Relaxed point defects in HgCdTe2 (R3m)

Each is one defect in a periodic cell, named by the atoms that it adds and removes. Nearby atoms may have rearranged, and its site needn't be the most stable one. Unless it was free, the lattice is the bulk crystal's, which may come from another functional.

One Te vacancy (Cd12Hg12Te23, charge -2), relaxed in r2SCAN:
47
Lattice="-9.2899 2.6818 -7.5721 -2.3225 -9.3862 -7.5721 -11.6124 1.3409 7.5721" pbc="T T T"
Te -11.472 -6.624 -12.155
Cd -11.41 -3.849 -11.286
Hg -20.202 -5.238 -8.678
Te -4.614 -7.936 -8.487
Te -9.176 -0.005 -8.486
Te -16.414 -4.016 -8.364
Te -11.553 -3.998 -8.424
Te -6.837 -3.951 -8.422
Hg -14.048 -5.339 -7.699
Hg -9.2 -5.315 -7.494
Hg -11.528 -1.332 -7.481
Hg -9.731 2.443 -7.298
Te -18.504 -5.262 -4.858
Te -20.78 -1.329 -4.859
Te -13.921 -5.317 -4.72
Te -9.176 -5.302 -4.602
Te -4.54 -5.304 -4.619
Te -16.164 -1.292 -4.636
Te -11.509 -1.284 -4.618
Te -6.869 -1.282 -4.624
Te -13.835 2.743 -4.615
Cd -11.572 -6.691 -4.098
Cd -16.319 -6.712 -3.831
Cd -18.561 -2.671 -3.744
Cd -13.874 -2.658 -3.672
Cd -4.491 -2.587 -3.717
Cd -16.206 1.375 -3.674
Cd -6.713 1.426 -3.716
Cd -6.832 -6.653 -3.584
Cd -9.183 -2.594 -3.583
Cd -11.493 1.41 -3.637
Hg -12.326 -5.506 -1.094
Te -6.934 1.38 -0.856
Te -13.545 -2.907 -0.838
Te -9.361 -2.829 -0.791
Te -4.543 -2.627 -0.847
Te -11.645 1.327 -0.837
Te -16.256 1.785 -0.842
Hg -14.443 -0.296 -0.527
Hg -9.34 -0.116 -0.129
Hg -6.905 -3.991 -0.036
Hg -16.051 -3.856 0.064
Hg -18.341 0.09 0.055
Hg -4.617 0.061 0.092
Te -13.866 0.038 2.777
Te -9.245 -0.021 2.85
Cd -11.654 -1.394 3.747

One interstitial Te atom (Cd12Hg12Te25, charge -2), relaxed in r2SCAN:
49
Lattice="-9.2899 2.6818 -7.5721 -2.3225 -9.3862 -7.5721 -11.6124 1.3409 7.5721" pbc="T T T"
Te -11.498 -6.644 -12.198
Cd -9.062 -7.662 -11.075
Cd -11.064 -4.053 -11.034
Te -8.147 -4.654 -9.532
Te -4.658 -8.16 -8.574
Te -9.359 0.045 -8.564
Te -16.309 -4.025 -8.475
Te -11.718 -4.072 -8.234
Hg -5.628 -5.597 -8.108
Hg -7.597 -2.057 -8.102
Hg -18.588 -5.613 -7.765
Hg -14.094 -5.407 -7.475
Hg -23.124 -5.303 -7.46
Hg -11.61 -1.353 -7.476
Hg -9.549 -5.48 -7.074
Te -5.958 -3.468 -6.496
Te -18.399 -5.334 -4.951
Te -16.017 -1.2 -4.754
Te -13.837 -5.337 -4.64
Te -11.425 -1.279 -4.63
Te -13.795 2.821 -4.635
Te -4.133 -5.401 -4.384
Te -9.07 -5.248 -4.384
Te -6.731 -0.951 -4.391
Cd -18.399 -2.545 -4.32
Cd -16.194 -6.739 -3.861
Cd -16.129 1.483 -3.754
Cd -11.486 -6.635 -3.71
Cd -6.552 -6.547 -3.719
Cd -4.551 -2.667 -3.67
Cd -13.751 -2.634 -3.748
Cd -8.968 -2.426 -3.722
Cd -11.516 1.406 -3.708
Te -14.19 -2.789 -1.002
Te -16.468 1.173 -1.006
Te -11.565 -6.664 -0.886
Te -9.287 -2.708 -0.904
Te -11.673 1.311 -0.871
Te -4.596 -2.662 -0.815
Te -7.055 1.313 -0.68
Hg -11.803 -3.867 -0.236
Hg -14.109 -0.11 -0.182
Hg -6.943 -4.028 -0.026
Hg -9.391 -0.084 0.067
Hg -4.687 -0.01 0.095
Te -11.503 -3.838 2.592
Te -13.907 0.023 2.725
Te -9.215 0.08 2.913
Cd -11.607 -1.242 3.72

One interstitial Hg atom (Cd12Hg13Te24, charge +2), relaxed in r2SCAN:
49
Lattice="-9.2899 2.6818 -7.5721 -2.3225 -9.3862 -7.5721 -11.6124 1.3409 7.5721" pbc="T T T"
Te -11.61 -6.739 -12.295
Cd -11.569 -4.067 -11.405
Te -16.235 -4.069 -8.562
Te -11.623 -4.075 -8.563
Te -7.045 -4.1 -8.582
Te -4.64 -8.006 -8.489
Te -9.226 -0.09 -8.483
Hg -13.946 -5.377 -7.567
Hg -18.57 -5.333 -7.563
Hg -23.113 -5.363 -7.531
Hg -9.378 -5.435 -7.54
Hg -4.701 -5.161 -7.509
Hg -16.563 -1.534 -7.457
Hg -11.679 -1.494 -7.498
Te -18.569 -5.362 -4.735
Te -13.911 -5.405 -4.741
Te -9.275 -5.384 -4.73
Te -4.616 -5.416 -4.716
Te -20.882 -1.368 -4.742
Te -11.606 -1.356 -4.698
Te -16.213 -1.337 -4.693
Te -6.974 -1.334 -4.719
Te -13.909 2.656 -4.692
Cd -18.549 -2.68 -3.861
Cd -16.256 -6.673 -3.835
Cd -11.595 -6.717 -3.821
Cd -6.969 -6.722 -3.841
Cd -13.914 -2.748 -3.834
Cd -9.285 -2.718 -3.843
Cd -4.703 -2.743 -3.846
Cd -11.597 1.314 -3.792
Cd -16.26 1.351 -3.813
Cd -6.947 1.354 -3.828
Hg -2.333 -1.404 -1.887
Te -11.58 -6.711 -0.982
Te -13.914 -2.766 -0.976
Te -9.308 -2.675 -0.992
Te -6.994 1.322 -0.987
Te -16.273 1.372 -0.959
Te -4.73 -2.735 -0.918
Te -11.563 1.339 -0.947
Hg -13.926 -0.038 -0.44
Hg -11.58 -4.062 0.003
Hg -9.279 -0.042 0.021
Hg -18.358 -0.21 0.064
Hg -4.76 0.031 0.079
Te -13.926 -0.025 2.755
Te -9.271 -0.001 2.844
Cd -11.542 -1.393 3.738

Hg in place of one Te atom (Cd12Hg13Te23, charge +2), loosely relaxed in r2SCAN:
48
Lattice="-9.2899 2.6818 -7.5721 -2.3225 -9.3862 -7.5721 -11.6124 1.3409 7.5721" pbc="T T T"
Te -11.565 -6.673 -12.28
Cd -11.662 -3.995 -11.361
Te -4.669 -7.99 -8.553
Te -11.628 -4.025 -8.52
Te -6.979 -4.042 -8.524
Te -16.269 -3.945 -8.544
Te -9.26 -0.079 -8.527
Hg -9.315 -5.356 -7.596
Hg -13.968 -5.346 -7.611
Hg -11.655 -1.369 -7.569
Hg -4.703 -5.352 -7.484
Hg -6.958 -1.417 -7.486
Hg -16.192 -1.303 -7.456
Hg -18.13 -5.647 -7.415
Hg -9.754 2.414 -7.415
Te -9.287 -5.368 -4.722
Te -18.621 -5.342 -4.704
Te -13.968 -5.342 -4.725
Te -4.669 -5.344 -4.689
Te -20.899 -1.372 -4.685
Te -6.971 -1.374 -4.688
Te -16.219 -1.331 -4.669
Te -11.589 -1.287 -4.735
Te -13.885 2.685 -4.748
Cd -11.633 -6.743 -4.211
Cd -16.278 -6.72 -3.821
Cd -6.978 -6.736 -3.829
Cd -18.534 -2.656 -3.792
Cd -13.859 -2.659 -3.821
Cd -9.331 -2.688 -3.836
Cd -4.63 -2.669 -3.785
Cd -6.973 1.285 -3.786
Cd -16.201 1.38 -3.833
Cd -11.584 1.372 -3.761
Hg -11.621 -7.312 -1.192
Te -14 -2.706 -0.979
Te -9.231 -2.747 -0.988
Te -16.269 1.249 -0.987
Te -6.95 1.351 -0.951
Te -4.636 -2.678 -0.949
Te -11.595 1.347 -0.932
Hg -9.26 -0.034 -0.111
Hg -13.889 -0.011 0.001
Hg -4.665 -0.018 -0.011
Hg -11.622 -3.471 0.185
Te -9.283 -0.082 2.785
Te -13.934 -0.003 2.835
Cd -11.633 -1.334 3.778

Hg in place of one Te atom (Cd12Hg13Te23, charge -2), loosely relaxed in r2SCAN:
48
Lattice="-9.2899 2.6818 -7.5721 -2.3225 -9.3862 -7.5721 -11.6124 1.3409 7.5721" pbc="T T T"
Te -11.738 -6.689 -11.933
Cd -11.538 -3.92 -11.265
Te -6.923 -4.009 -8.521
Te -16.298 -3.941 -8.537
Te -4.369 -8.219 -8.382
Te -11.627 -3.872 -8.423
Te -9.285 0.422 -8.414
Hg -13.957 -5.374 -7.718
Hg -9.308 -5.363 -7.742
Hg -7.255 -1.317 -7.646
Hg -11.451 -1.132 -7.581
Hg -18.128 -5.631 -7.238
Hg -22.119 -4.179 -6.882
Te -20.974 -1.282 -4.921
Te -14.094 -5.305 -4.837
Te -9.248 -5.289 -4.846
Te -4.637 -5.378 -4.748
Te -16.325 -1.265 -4.716
Te -11.654 -1.341 -4.69
Te -6.987 -1.331 -4.727
Te -13.956 2.685 -4.728
Te -18.623 -5.33 -4.527
Cd -11.642 -6.534 -4.007
Cd -6.989 -6.695 -3.843
Cd -4.672 -2.706 -3.783
Cd -18.742 -2.509 -3.797
Cd -16.325 1.446 -3.792
Cd -14.033 -2.641 -3.745
Cd -9.297 -2.647 -3.7
Cd -7.072 1.313 -3.702
Cd -16.28 -6.739 -3.616
Cd -11.733 1.285 -3.628
Hg -11.037 -7.89 -1.491
Hg -12.09 -5.104 -1.544
Te -9.575 -2.883 -0.9
Te -13.815 -2.802 -0.919
Te -4.673 -2.685 -0.916
Te -16.263 1.228 -0.899
Te -6.986 1.263 -0.854
Te -11.709 1.277 -0.801
Hg -16.196 -4.148 -0.141
Hg -9.364 -0.217 -0.076
Hg -4.517 0.075 -0.096
Hg -7.114 -3.84 -0.036
Hg -14.071 -0.22 0.074
Te -9.388 0.046 2.807
Te -13.943 -0.011 2.94
Cd -11.644 -1.469 3.934

Hg in place of one Te atom (Cd12Hg13Te23, charge -4), relaxed in r2SCAN:
48
Lattice="-9.2899 2.6818 -7.5721 -2.3225 -9.3862 -7.5721 -11.6124 1.3409 7.5721" pbc="T T T"
Hg -11.805 -6.844 -13.579
Cd -11.43 -4.325 -12.188
Hg -11.655 -6.618 -10.589
Te -11.604 -3.874 -8.716
Te -16.213 -4.027 -8.57
Te -6.983 -4.029 -8.587
Te -4.41 -8.207 -8.449
Te -9.279 0.295 -8.446
Hg -9.419 -5.417 -7.769
Hg -4.738 -5.53 -7.655
Hg -13.792 -5.392 -7.701
Hg -18.653 -5.292 -7.728
Hg -7.108 -1.321 -7.675
Hg -11.431 -1.332 -7.552
Te -13.928 -5.456 -4.798
Te -18.454 -5.351 -4.824
Te -9.26 -5.356 -4.827
Te -4.586 -5.394 -4.769
Te -16.229 -1.331 -4.763
Te -6.962 -1.281 -4.782
Te -20.783 -1.19 -4.831
Te -11.668 -1.435 -4.665
Te -14.024 2.658 -4.664
Cd -7.188 1.606 -4.4
Cd -11.466 1.396 -4.26
Cd -6.928 -6.698 -3.864
Cd -18.581 -2.688 -3.879
Cd -9.247 -2.671 -3.864
Cd -13.981 -2.801 -3.79
Cd -4.764 -2.751 -3.783
Cd -16.374 1.356 -3.795
Cd -16.268 -6.731 -3.676
Cd -11.549 -6.66 -3.736
Te -11.711 1.299 -1.084
Te -6.846 1.293 -1.138
Te -9.26 -2.629 -1.001
Te -11.793 -6.808 -0.93
Te -13.976 -2.719 -0.941
Te -4.586 -2.656 -0.929
Te -16.271 1.316 -0.946
Hg -11.566 -4.12 -0.166
Hg -6.926 -4 -0.097
Hg -9.269 0.163 -0.144
Hg -4.577 0.124 0.022
Hg -13.884 -0.012 0.092
Te -9.347 0.066 2.766
Te -14.005 -0.039 2.947
Cd -11.626 -1.288 3.896

Hg in place of one Te atom (Cd12Hg13Te23, charge -1, atomic moments summing to 0.6 μB), relaxed in r2SCAN:
48
Lattice="-9.2899 2.6818 -7.5721 -2.3225 -9.3862 -7.5721 -11.6124 1.3409 7.5721" pbc="T T T"
Te -11.597 -6.598 -12.094
Cd -11.489 -3.847 -11.299
Hg -20.503 -5.378 -8.901
Te -4.646 -8.028 -8.456
Te -6.956 -3.977 -8.507
Te -16.206 -3.9 -8.512
Te -11.602 -3.927 -8.452
Te -9.335 0.213 -8.473
Hg -13.924 -5.364 -7.62
Hg -9.296 -5.348 -7.613
Hg -7.155 -1.307 -7.561
Hg -11.58 -1.244 -7.53
Hg -18.098 -5.564 -7.344
Te -20.912 -1.293 -4.969
Te -13.969 -5.295 -4.754
Te -9.233 -5.263 -4.727
Te -4.609 -5.325 -4.724
Te -16.27 -1.278 -4.706
Te -11.606 -1.299 -4.668
Te -6.953 -1.308 -4.692
Te -13.912 2.713 -4.689
Te -18.567 -5.284 -4.611
Cd -11.571 -6.571 -3.879
Cd -6.937 -6.667 -3.811
Cd -4.606 -2.647 -3.784
Cd -18.698 -2.494 -3.792
Cd -16.275 1.411 -3.788
Cd -16.241 -6.711 -3.727
Cd -13.974 -2.615 -3.709
Cd -11.605 1.368 -3.709
Cd -6.968 1.355 -3.742
Cd -9.271 -2.597 -3.645
Hg -12.394 -5.351 -1.28
Te -9.574 -2.853 -0.857
Te -13.754 -2.791 -0.888
Te -4.665 -2.666 -0.919
Te -16.258 1.268 -0.907
Te -11.625 1.338 -0.872
Te -7.002 1.329 -0.886
Hg -16.194 -3.942 -0.07
Hg -9.337 -0.18 -0.079
Hg -7.117 -3.818 -0.015
Hg -14.002 -0.142 -0.031
Hg -4.66 0.015 0.002
Hg -13.708 -7.652 0.198
Te -9.315 0.067 2.844
Te -13.89 0.022 2.877
Cd -11.602 -1.444 3.817

Cd in place of one Te atom (Cd13Hg12Te23, charge +4), relaxed in r2SCAN:
48
Lattice="-9.2899 2.6818 -7.5721 -2.3225 -9.3862 -7.5721 -11.6124 1.3409 7.5721" pbc="T T T"
Te -11.665 -6.736 -12.291
Cd -11.805 -3.948 -11.302
Te -6.951 -4.015 -8.554
Te -16.235 -3.9 -8.598
Te -4.728 -7.954 -8.539
Te -11.583 -4.052 -8.526
Te -9.249 -0.116 -8.54
Hg -13.974 -5.313 -7.711
Hg -11.673 -1.387 -7.677
Hg -9.246 -5.337 -7.609
Hg -17.947 -5.697 -7.459
Hg -4.664 -5.293 -7.53
Hg -6.914 -1.395 -7.535
Hg -16.178 -1.299 -7.473
Hg -9.944 2.304 -7.483
Cd -20.908 -4.031 -5.226
Te -13.991 -5.317 -4.824
Te -9.263 -5.344 -4.776
Te -11.576 -1.326 -4.825
Te -13.91 2.71 -4.825
Te -18.525 -5.396 -4.697
Te -4.716 -5.327 -4.745
Te -6.977 -1.431 -4.749
Te -20.903 -1.284 -4.697
Te -16.146 -1.278 -4.701
Cd -11.632 -6.718 -4.564
Cd -7.001 -6.743 -3.863
Cd -13.829 -2.674 -3.859
Cd -9.351 -2.69 -3.858
Cd -16.201 1.424 -3.859
Cd -4.66 -2.688 -3.779
Cd -18.394 -2.572 -3.769
Cd -16.014 -6.896 -3.73
Cd -6.995 1.129 -3.738
Cd -11.9 1.182 -3.676
Te -13.989 -2.678 -1.023
Te -9.175 -2.733 -1.025
Te -4.636 -2.675 -0.975
Te -16.282 1.295 -1.023
Te -6.98 1.384 -0.958
Te -11.571 1.359 -0.926
Hg -9.257 -0.069 -0.137
Hg -13.909 0.016 -0.145
Hg -4.721 -0.028 -0.102
Hg -11.591 -3.309 0.114
Te -9.281 -0.075 2.749
Te -13.999 -0.037 2.731
Cd -11.661 -1.041 3.839

Cd in place of one Te atom (Cd13Hg12Te23, charge -2), loosely relaxed in r2SCAN:
48
Lattice="-9.2899 2.6818 -7.5721 -2.3225 -9.3862 -7.5721 -11.6124 1.3409 7.5721" pbc="T T T"
Hg -11.299 -6.511 -14.453
Te -11.706 -6.759 -11.695
Cd -11.501 -3.927 -11.309
Hg -18.765 -5.426 -8.708
Te -6.944 -4.019 -8.562
Te -16.188 -4.075 -8.511
Te -4.531 -8.177 -8.448
Te -11.627 -3.996 -8.439
Te -9.337 0.165 -8.444
Hg -9.27 -5.353 -7.683
Hg -11.54 -1.316 -7.567
Hg -13.919 -5.391 -7.444
Te -20.909 -1.353 -4.959
Te -18.601 -5.368 -4.949
Te -4.563 -5.354 -4.768
Te -9.111 -5.253 -4.772
Te -16.359 -1.386 -4.832
Te -6.908 -1.278 -4.767
Te -11.64 -1.372 -4.674
Te -13.971 2.671 -4.68
Te -13.891 -5.413 -4.594
Cd -18.726 -2.765 -3.856
Cd -6.843 -6.689 -3.773
Cd -14.057 -2.667 -3.828
Cd -4.659 -2.697 -3.762
Cd -9.203 -2.57 -3.759
Cd -16.31 1.249 -3.825
Cd -16.398 -6.609 -3.717
Cd -6.834 1.38 -3.725
Cd -11.343 -6.48 -3.623
Cd -11.79 1.237 -3.607
Hg -11.722 -4.193 -1.284
Te -14.047 -2.575 -0.979
Te -16.204 1.135 -0.975
Te -4.64 -2.69 -0.905
Te -9.309 -2.59 -0.924
Te -6.948 1.306 -0.856
Cd -11.805 -6.839 -0.847
Te -11.674 1.3 -0.765
Hg -16.269 -4.149 -0.116
Hg -7.024 -4.054 -0.135
Hg -18.696 0.033 -0.118
Hg -4.584 0.03 -0.001
Hg -9.304 0.041 0.165
Hg -13.962 -0.044 0.266
Te -13.895 0.012 3.05
Te -9.306 0.117 3.015
Cd -11.575 -1.509 3.854

Cd in place of one Te atom (Cd13Hg12Te23, charge -4), loosely relaxed in r2SCAN:
48
Lattice="-9.2899 2.6818 -7.5721 -2.3225 -9.3862 -7.5721 -11.6124 1.3409 7.5721" pbc="T T T"
Te -11.611 -6.7 -12.269
Cd -11.539 -4.059 -11.21
Hg -19.392 -4.842 -8.758
Te -4.615 -8.17 -8.358
Te -16.305 -4.053 -8.44
Te -11.58 -4.131 -8.372
Te -6.738 -3.901 -8.372
Te -9.369 0.088 -8.356
Hg -14.025 -5.428 -7.571
Hg -9.078 -5.238 -7.494
Hg -11.565 -1.44 -7.525
Cd -20.99 -3.99 -6.462
Te -13.987 -5.39 -4.704
Te -9.267 -5.354 -4.676
Te -4.561 -5.362 -4.676
Te -18.581 -5.325 -4.687
Te -20.866 -1.361 -4.654
Te -16.234 -1.332 -4.682
Te -6.926 -1.284 -4.675
Te -11.607 -1.346 -4.624
Te -13.941 2.691 -4.628
Cd -6.905 -6.655 -3.694
Cd -13.962 -2.72 -3.665
Cd -9.225 -2.659 -3.681
Cd -4.602 -2.66 -3.727
Cd -16.297 1.327 -3.661
Cd -11.583 1.362 -3.659
Cd -6.957 1.418 -3.667
Cd -11.679 -6.756 -3.588
Cd -16.349 -6.726 -3.633
Cd -18.573 -2.692 -3.637
Hg -13.272 -7.658 -1.253
Hg -11.534 -4.979 -1.266
Te -9.337 -2.696 -0.853
Te -4.594 -2.657 -0.861
Te -13.59 -2.89 -0.839
Te -11.759 1.254 -0.835
Te -7.033 1.432 -0.823
Te -16.267 1.726 -0.837
Hg -14.414 -0.286 -0.219
Hg -16.036 -4.118 -0.07
Hg -6.975 -4.028 -0.116
Hg -18.549 0.217 -0.072
Hg -9.37 -0.022 -0.014
Hg -4.713 0.082 0.044
Te -13.924 0.009 2.84
Te -9.327 -0.04 2.86
Cd -11.674 -1.385 3.94

Cd in place of one Te atom (Cd13Hg12Te23, charge -1, atomic moments summing to 0.6 μB), loosely relaxed in r2SCAN:
48
Lattice="-9.2899 2.6818 -7.5721 -2.3225 -9.3862 -7.5721 -11.6124 1.3409 7.5721" pbc="T T T"
Te -11.601 -6.68 -12.106
Cd -11.473 -3.898 -11.372
Te -6.962 -4.033 -8.551
Te -16.305 -4.023 -8.474
Te -11.622 -4.012 -8.508
Te -9.328 -0.068 -8.518
Te -4.573 -8.11 -8.408
Hg -18.655 -5.569 -7.636
Hg -13.979 -5.327 -7.601
Hg -9.277 -5.334 -7.613
Hg -7 -1.356 -7.591
Hg -11.637 -1.365 -7.504
Hg -9.123 2.628 -7.384
Te -20.897 -1.371 -5.074
Te -16.371 -1.269 -4.804
Te -18.536 -5.371 -4.67
Te -4.616 -5.358 -4.718
Te -14.02 -5.25 -4.727
Te -9.181 -5.25 -4.729
Te -11.627 -1.336 -4.655
Te -6.93 -1.295 -4.718
Te -13.918 2.689 -4.661
Cd -11.593 -6.362 -3.846
Cd -4.636 -2.684 -3.777
Cd -18.722 -2.634 -3.838
Cd -14.082 -2.535 -3.776
Cd -16.273 1.361 -3.758
Cd -16.259 -6.699 -3.662
Cd -6.918 -6.695 -3.728
Cd -9.229 -2.57 -3.677
Cd -11.612 1.338 -3.699
Cd -6.908 1.366 -3.719
Hg -11.849 -4.433 -1.555
Cd -11.557 -7.091 -0.986
Te -4.65 -2.682 -0.916
Te -13.993 -2.6 -0.944
Te -9.423 -2.648 -0.859
Te -16.172 1.136 -0.915
Te -6.954 1.329 -0.855
Te -11.563 1.348 -0.842
Hg -7.059 -3.986 -0.118
Hg -16.257 -4.063 -0.037
Hg -4.617 0.004 0.042
Hg -13.835 0.005 0.189
Hg -9.251 -0.007 0.177
Te -13.866 -0.007 2.993
Te -9.306 0.189 3.078
Cd -11.556 -1.547 3.77

Cd in place of one Te atom (Cd13Hg12Te23, charge -3, atomic moments summing to 0.6 μB), relaxed in r2SCAN:
48
Lattice="-9.2899 2.6818 -7.5721 -2.3225 -9.3862 -7.5721 -11.6124 1.3409 7.5721" pbc="T T T"
Te -11.541 -6.662 -12.279
Cd -11.547 -4.018 -11.185
Hg -19.402 -4.877 -8.578
Te -4.572 -8.157 -8.381
Te -16.34 -4.062 -8.443
Te -11.601 -4.087 -8.357
Te -9.342 0.103 -8.391
Te -6.822 -3.946 -8.33
Hg -14.041 -5.426 -7.583
Hg -9.172 -5.294 -7.458
Hg -11.57 -1.384 -7.543
Cd -21.012 -4.052 -6.348
Te -13.967 -5.355 -4.717
Te -4.563 -5.356 -4.684
Te -18.59 -5.312 -4.695
Te -20.86 -1.384 -4.678
Te -16.249 -1.338 -4.676
Te -11.588 -1.346 -4.65
Te -6.919 -1.282 -4.687
Te -13.928 2.702 -4.652
Te -9.289 -5.363 -4.598
Cd -16.309 -6.715 -3.663
Cd -6.885 -6.66 -3.69
Cd -13.96 -2.688 -3.668
Cd -4.593 -2.654 -3.744
Cd -9.21 -2.635 -3.682
Cd -16.28 1.321 -3.67
Cd -11.592 1.353 -3.74
Cd -11.667 -6.737 -3.617
Cd -18.576 -2.69 -3.599
Cd -6.925 1.391 -3.635
Hg -13.298 -7.686 -1.496
Hg -11.594 -4.973 -1.048
Te -9.358 -2.724 -0.864
Te -4.62 -2.668 -0.876
Te -11.715 1.28 -0.901
Te -13.643 -2.855 -0.839
Te -7.01 1.391 -0.803
Te -16.265 1.679 -0.842
Hg -14.339 -0.233 -0.216
Hg -16.076 -4.097 -0.076
Hg -6.994 -4.04 -0.09
Hg -18.547 0.181 -0.078
Hg -9.382 -0.045 -0.022
Hg -4.664 0.056 0.027
Te -13.912 0.019 2.822
Te -9.297 -0.03 2.847
Cd -11.651 -1.371 3.895

One interstitial Cd atom (Cd25Hg24Te48, charge +2), relaxed in r2SCAN:
97
Lattice="13.9349 8.0453 0 13.9349 -8.0453 0 -4.6449 5.3635 -15.1443" pbc="T T T"
Hg 9.414 -2.624 -15.076
Hg 11.624 1.346 -15.126
Hg 4.665 5.349 -15.107
Hg 0.015 5.38 -15.119
Hg 9.277 5.356 -15.095
Hg 13.929 5.384 -15.092
Hg 18.468 5.446 -15.064
Hg 6.944 9.246 -15.066
Hg 16.239 9.387 -15.118
Hg 15.903 1.133 -14.996
Hg 6.961 1.731 -15.005
Hg 11.931 9.191 -15.001
Te 9.292 -2.682 -12.268
Te 2.312 1.349 -12.295
Te 11.64 1.341 -12.299
Te 4.657 5.345 -12.289
Te 0.021 5.383 -12.293
Te 9.299 5.354 -12.274
Te 13.911 5.389 -12.272
Te 18.584 5.366 -12.262
Te 6.961 9.389 -12.264
Te 6.972 1.324 -12.243
Te 16.279 1.356 -12.246
Te 11.601 9.384 -12.23
Cd 4.611 0.008 -11.352
Cd 9.337 0.007 -11.354
Cd 2.328 4.025 -11.355
Cd 6.98 4.017 -11.354
Cd -2.293 4.05 -11.374
Cd 16.231 4.063 -11.379
Cd 4.66 8.012 -11.355
Cd 13.955 0.013 -11.328
Cd 11.617 4.005 -11.338
Cd 20.907 4.024 -11.334
Cd 9.264 8.024 -11.333
Cd 13.945 8.066 -11.319
Te 11.619 -4.002 -8.533
Te 4.651 0.004 -8.52
Te 9.29 0.003 -8.52
Te 13.94 0.004 -8.502
Te 18.578 -0.006 -8.523
Te 2.329 4.027 -8.522
Te 6.955 4.02 -8.522
Te 11.616 3.96 -8.504
Te 16.281 4.015 -8.54
Te 20.908 4.024 -8.508
Te 9.245 8.07 -8.498
Te 13.997 8.078 -8.492
Hg 11.629 6.702 -8.043
Hg 6.973 -1.331 -7.572
Hg 11.615 -1.318 -7.574
Hg 16.265 -1.342 -7.566
Hg -0.006 2.744 -7.567
Hg 4.638 2.681 -7.576
Hg 9.241 2.675 -7.564
Hg 14 2.685 -7.567
Hg 18.6 2.669 -7.58
Hg 23.256 2.732 -7.566
Hg 6.935 6.674 -7.563
Hg 16.309 6.664 -7.568
Te 13.955 -5.356 -4.729
Te 6.978 -1.336 -4.728
Te 11.619 -1.339 -4.732
Te 16.269 -1.337 -4.722
Te 20.892 -1.334 -4.725
Te 4.661 2.684 -4.734
Te 9.3 2.672 -4.728
Te 13.945 2.672 -4.728
Te 18.587 2.682 -4.738
Te 23.214 2.686 -4.728
Te 11.619 6.706 -4.741
Te 16.28 6.71 -4.73
Cd 9.304 -2.674 -3.828
Cd 13.942 -2.671 -3.83
Cd 18.585 -2.691 -3.816
Cd 2.345 1.348 -3.83
Cd 6.975 1.347 -3.82
Cd 11.622 1.338 -3.822
Cd 16.275 1.346 -3.817
Cd 20.9 1.342 -3.814
Cd 25.552 1.417 -3.812
Cd 9.233 5.331 -3.815
Cd 14.008 5.331 -3.808
Cd 18.599 5.358 -3.828
Cd 11.602 6.698 -1.829
Te 9.242 -2.671 -0.98
Te 13.971 -2.666 -0.975
Te 18.556 -2.642 -0.969
Te 6.993 1.298 -0.975
Te 11.612 1.291 -0.978
Te 16.242 1.291 -0.969
Te 2.367 1.364 -0.984
Te 20.856 1.36 -0.974
Te 18.603 5.391 -0.974
Te 25.549 1.404 -0.913
Te 9.23 5.338 -0.912
Te 13.984 5.319 -0.907

One Te vacancy (Cd24Hg24Te47, charge +2), relaxed in r2SCAN:
95
Lattice="13.9349 8.0453 0 13.9349 -8.0453 0 -4.6449 5.3635 -15.1443" pbc="T T T"
Hg 11.644 1.331 -15.131
Hg 16.228 1.375 -15.119
Hg 13.917 5.343 -15.116
Hg 6.966 9.396 -15.13
Hg 11.571 9.381 -15.112
Hg 9.304 13.369 -15.129
Hg 18.574 5.287 -15.034
Hg -0.053 5.387 -15.045
Hg 9.357 5.395 -15.039
Hg 7.57 0.985 -14.899
Hg 4.64 6.058 -14.892
Hg 15.651 9.034 -14.89
Te 9.276 -2.679 -12.291
Te 11.591 1.336 -12.293
Te 16.26 1.327 -12.289
Te 13.94 5.371 -12.289
Te 6.958 9.37 -12.292
Te 11.623 9.386 -12.283
Te 2.328 1.344 -12.221
Te 6.955 1.337 -12.225
Te 4.641 5.347 -12.222
Te 18.58 5.317 -12.237
Te -0.039 5.376 -12.245
Te 9.319 5.376 -12.242
Cd 13.924 0.034 -11.358
Cd 4.644 -0.064 -11.348
Cd 9.302 -0.018 -11.308
Cd -2.362 4.011 -11.341
Cd 7.015 4.046 -11.342
Cd 11.647 4.005 -11.346
Cd 16.226 3.998 -11.342
Cd 20.932 3.992 -11.338
Cd 2.268 4.053 -11.343
Cd 13.92 8.034 -11.311
Cd 4.644 8.06 -11.312
Cd 9.294 8.078 -11.349
Te 11.598 -4.03 -8.505
Te 4.613 0.009 -8.517
Te 9.282 -0.015 -8.484
Te 13.949 0.009 -8.522
Te 18.569 -0.006 -8.492
Te 2.319 4.016 -8.516
Te 6.948 4.016 -8.514
Te 11.61 4.016 -8.511
Te 16.243 4.018 -8.509
Te 20.9 4.016 -8.502
Te 9.281 8.017 -8.514
Te 13.923 8.033 -8.491
Hg 16.252 -1.352 -7.559
Hg 6.922 -1.334 -7.616
Hg 11.649 -1.334 -7.62
Hg 23.22 2.643 -7.612
Hg -0.004 2.681 -7.6
Hg 4.637 2.686 -7.551
Hg 9.285 2.687 -7.603
Hg 13.928 2.687 -7.552
Hg 18.571 2.687 -7.588
Hg 6.957 6.697 -7.558
Hg 11.606 6.691 -7.55
Hg 16.248 6.689 -7.554
Te 13.97 -5.387 -4.741
Te 16.249 -1.355 -4.712
Te 6.91 -1.315 -4.73
Te 11.668 -1.319 -4.734
Te 20.894 -1.342 -4.714
Te 23.226 2.609 -4.729
Te 4.653 2.671 -4.713
Te 9.29 2.714 -4.743
Te 13.924 2.675 -4.708
Te 18.549 2.659 -4.732
Te 11.609 6.708 -4.707
Te 16.261 6.692 -4.711
Cd 9.29 -2.69 -4.489
Cd 13.956 -2.736 -3.812
Cd 18.577 -2.688 -3.803
Cd 2.35 1.32 -3.777
Cd 16.231 1.32 -3.783
Cd 20.854 1.339 -3.808
Cd 25.605 1.347 -3.808
Cd 7.005 1.377 -3.812
Cd 11.581 1.373 -3.818
Cd 18.56 5.313 -3.806
Cd 9.288 5.39 -3.779
Cd 13.933 5.36 -3.801
Te 18.57 -2.677 -0.956
Te 13.978 -2.633 -0.962
Te 11.677 1.331 -0.964
Te 20.926 1.273 -0.956
Te 25.517 1.265 -0.957
Te 6.896 1.357 -0.96
Te 13.922 5.348 -0.952
Te 18.527 5.403 -0.956
Te 2.309 1.334 -0.939
Te 16.269 1.346 -0.945
Te 9.277 5.343 -0.941
